Relaxed structures from a DFT study of Cu substituting for Al at the Σ5 (210)[001] symmetric tilt grain boundary in L12 Al3Sc

They can include metastable forms and reference structures, such as a clean host or a free molecule. Learned potentials proposed many of the starting structures, and made any amorphous part.

A bicrystal and its third vector (Al125CuSc42), relaxed in r2SCAN:
168
Lattice="12.2598 0 0 0 9.1379 0.0017 -0.0001 0.0048 26.2947" pbc="T T T"
Al 2.043 1.533 0.21
Al 6.129 1.533 0.21
Al 10.216 1.533 0.21
Sc 0.001 8.474 0.867
Sc 4.084 8.474 0.867
Sc 8.173 8.474 0.866
Al 2.043 4.007 1.26
Al 6.129 4.005 1.26
Al 10.216 4.005 1.26
Al 0 2.268 1.922
Al 4.085 2.268 1.922
Al 8.173 2.268 1.922
Al 2.043 6.923 2.252
Al 6.129 6.927 2.251
Al 10.216 6.927 2.251
Al 2.043 0.46 2.858
Al 6.128 0.461 2.857
Al 10.217 0.461 2.857
Sc 0 5.026 2.961
Sc 4.085 5.026 2.961
Sc 8.173 5.026 2.961
Al 0 7.794 3.824
Al 4.085 7.794 3.824
Al 8.173 7.797 3.822
Al 2.043 3.202 3.878
Al 6.128 3.202 3.877
Al 10.217 3.202 3.877
Sc 0.001 1.387 4.739
Sc 4.084 1.387 4.739
Sc 8.173 1.39 4.739
Al 2.043 5.925 4.807
Al 6.128 5.929 4.803
Al 10.217 5.929 4.803
Al 2.043 8.688 5.639
Al 6.126 8.689 5.637
Al 10.219 8.689 5.637
Al 0 4.116 5.695
Al 4.085 4.116 5.695
Al 8.173 4.12 5.692
Al 2.043 2.29 6.596
Al 6.124 2.293 6.591
Al 10.221 2.293 6.591
Sc 0.003 6.859 6.59
Sc 4.082 6.859 6.59
Sc 8.173 6.866 6.585
Al 0.007 0.465 7.501
Al 4.079 0.465 7.501
Al 8.173 0.468 7.487
Al 6.127 5.035 7.539
Al 10.218 5.035 7.54
Al 2.043 5.031 7.552
Sc 0.006 3.195 8.447
Sc 4.079 3.195 8.447
Sc 8.173 3.196 8.437
Al 2.043 7.804 8.386
Al 6.121 7.804 8.373
Al 10.224 7.804 8.373
Al 2.043 1.385 9.322
Al 6.116 1.385 9.303
Al 10.228 1.385 9.303
Al 8.172 5.93 9.336
Al -0.001 5.924 9.351
Al 4.086 5.924 9.351
Sc 8.172 8.702 10.217
Al 6.126 4.125 10.311
Al 10.22 4.125 10.311
Sc 0.023 8.702 10.263
Sc 4.062 8.702 10.263
Al 2.043 4.083 10.407
Al 2.043 6.752 10.887
Al 6.133 6.799 10.895
Al 10.212 6.799 10.894
Al 8.172 2.33 11.243
Al 0.024 2.359 11.311
Al 4.061 2.359 11.311
Al 6.131 0.612 11.904
Al 10.213 0.612 11.904
Al 2.042 0.745 12.003
Sc 4.117 5.292 12.293
Sc 8.172 5.269 12.282
Sc 12.228 5.292 12.293
Cu 2.044 3.099 12.859
Al 6.139 3.072 12.956
Al 10.206 3.072 12.956
Al 2.042 7.638 13.296
Al 6.135 7.629 13.338
Al 10.21 7.629 13.338
Sc 4.132 0.645 14.025
Sc 12.213 0.645 14.025
Sc 8.172 0.674 14.022
Al 2.042 5.062 14.314
Al 6.14 5.172 14.401
Al 10.205 5.172 14.401
Al 0.022 6.87 15.03
Al 4.063 6.87 15.03
Al 8.172 6.894 15.064
Al 2.042 2.28 15.199
Al 6.134 2.222 15.399
Al 10.21 2.222 15.399
Al 2.042 8.721 15.955
Al 6.13 8.689 15.991
Al 10.214 8.689 15.991
Sc 4.098 4.132 16.07
Sc 8.172 4.129 16.088
Sc 12.247 4.132 16.069
Al 0.031 1.375 16.919
Al 4.054 1.375 16.919
Al 8.172 1.363 16.961
Al 2.042 5.951 16.951
Al 6.129 5.957 17.005
Al 10.215 5.956 17.005
Sc 0.007 7.773 17.838
Sc 4.078 7.773 17.838
Al 2.042 3.217 17.872
Al 6.129 3.233 17.928
Al 10.216 3.233 17.928
Sc 8.172 7.772 17.864
Al 2.042 0.468 18.751
Al 6.122 0.475 18.751
Al 10.223 0.475 18.751
Al 0.008 5.042 18.801
Al 4.077 5.042 18.801
Al 8.172 5.042 18.816
Sc 0.005 2.301 19.696
Sc 4.08 2.301 19.696
Sc 8.172 2.301 19.713
Al 2.042 6.868 19.695
Al 6.125 6.87 19.707
Al 10.22 6.87 19.707
Al 2.042 4.125 20.649
Al 0.001 8.696 20.595
Al 4.084 8.696 20.595
Al 8.172 8.696 20.603
Al 6.126 4.127 20.661
Al 10.219 4.127 20.661
Al 2.042 1.37 21.487
Al 6.125 1.367 21.49
Al 10.22 1.367 21.49
Sc 0.002 5.965 21.555
Sc 4.083 5.965 21.555
Sc 8.172 5.967 21.561
Al 2.042 7.78 22.414
Al 6.127 7.78 22.419
Al 10.217 7.78 22.419
Al 0.001 3.234 22.469
Al 4.083 3.234 22.469
Al 8.172 3.236 22.475
Sc 0.001 0.465 23.33
Sc 4.084 0.465 23.33
Sc 8.172 0.466 23.331
Al 2.042 5.036 23.435
Al 6.127 5.038 23.439
Al 10.217 5.038 23.439
Al 2.042 2.364 24.043
Al 6.128 2.365 24.043
Al 10.217 2.365 24.043
Al -0.001 6.846 24.371
Al 4.085 6.846 24.371
Al 8.172 6.847 24.375
Al 2.042 8.585 25.032
Al 6.128 8.584 25.034
Al 10.217 8.584 25.034
Sc 0 3.917 25.426
Sc 4.085 3.917 25.426
Sc 8.172 3.917 25.426
Al 2.042 6.112 26.084
Al 6.129 6.112 26.086
Al 10.216 6.112 26.086

A bicrystal and its third vector (Al41CuSc14), relaxed in r2SCAN:
56
Lattice="4.0866 0 0 0 9.1379 0.0089 0 0.0257 26.1787" pbc="T T T"
Al 2.043 1.529 0.216
Sc 0 8.468 0.864
Al 2.043 4.003 1.264
Al 0 2.262 1.926
Al 2.043 6.922 2.253
Al 2.043 0.457 2.86
Sc 0 5.022 2.966
Al 0 7.794 3.824
Al 2.043 3.199 3.882
Sc 0 1.384 4.75
Al 2.043 5.926 4.807
Al 2.043 8.687 5.643
Al 0 4.114 5.699
Al 2.043 2.289 6.605
Sc 0 6.861 6.587
Al 0 0.465 7.523
Al 2.043 5.033 7.553
Al 2.043 7.822 8.384
Sc 0 3.196 8.451
Al 2.043 1.391 9.326
Al 0 5.925 9.333
Sc 0 8.716 10.312
Al 2.043 4.087 10.393
Al 2.043 6.76 10.831
Al 0 2.423 11.368
Al 2.043 0.807 11.972
Sc 0 5.352 12.251
Cu 2.043 3.148 12.836
Al 2.044 7.668 13.215
Sc 0 0.628 13.977
Al 2.043 5.117 14.25
Al 0 6.881 14.936
Al 2.043 2.292 15.139
Al 2.043 8.738 15.88
Sc 0 4.156 15.957
Al 0 1.412 16.803
Al 2.043 5.982 16.863
Sc 0 7.808 17.726
Al 2.043 3.246 17.771
Al 2.043 0.507 18.634
Al 0 5.074 18.683
Sc 0 2.336 19.58
Al 2.043 6.903 19.583
Al 2.043 4.156 20.537
Al 0 8.73 20.479
Al 2.043 1.404 21.371
Sc 0 5.998 21.436
Al 2.043 7.813 22.299
Al 0 3.269 22.354
Sc 0 0.499 23.21
Al 2.043 5.069 23.322
Al 2.043 2.397 23.928
Al 0 6.88 24.255
Al 2.043 8.624 24.915
Sc 0 3.952 25.312
Al 2.044 6.148 25.968
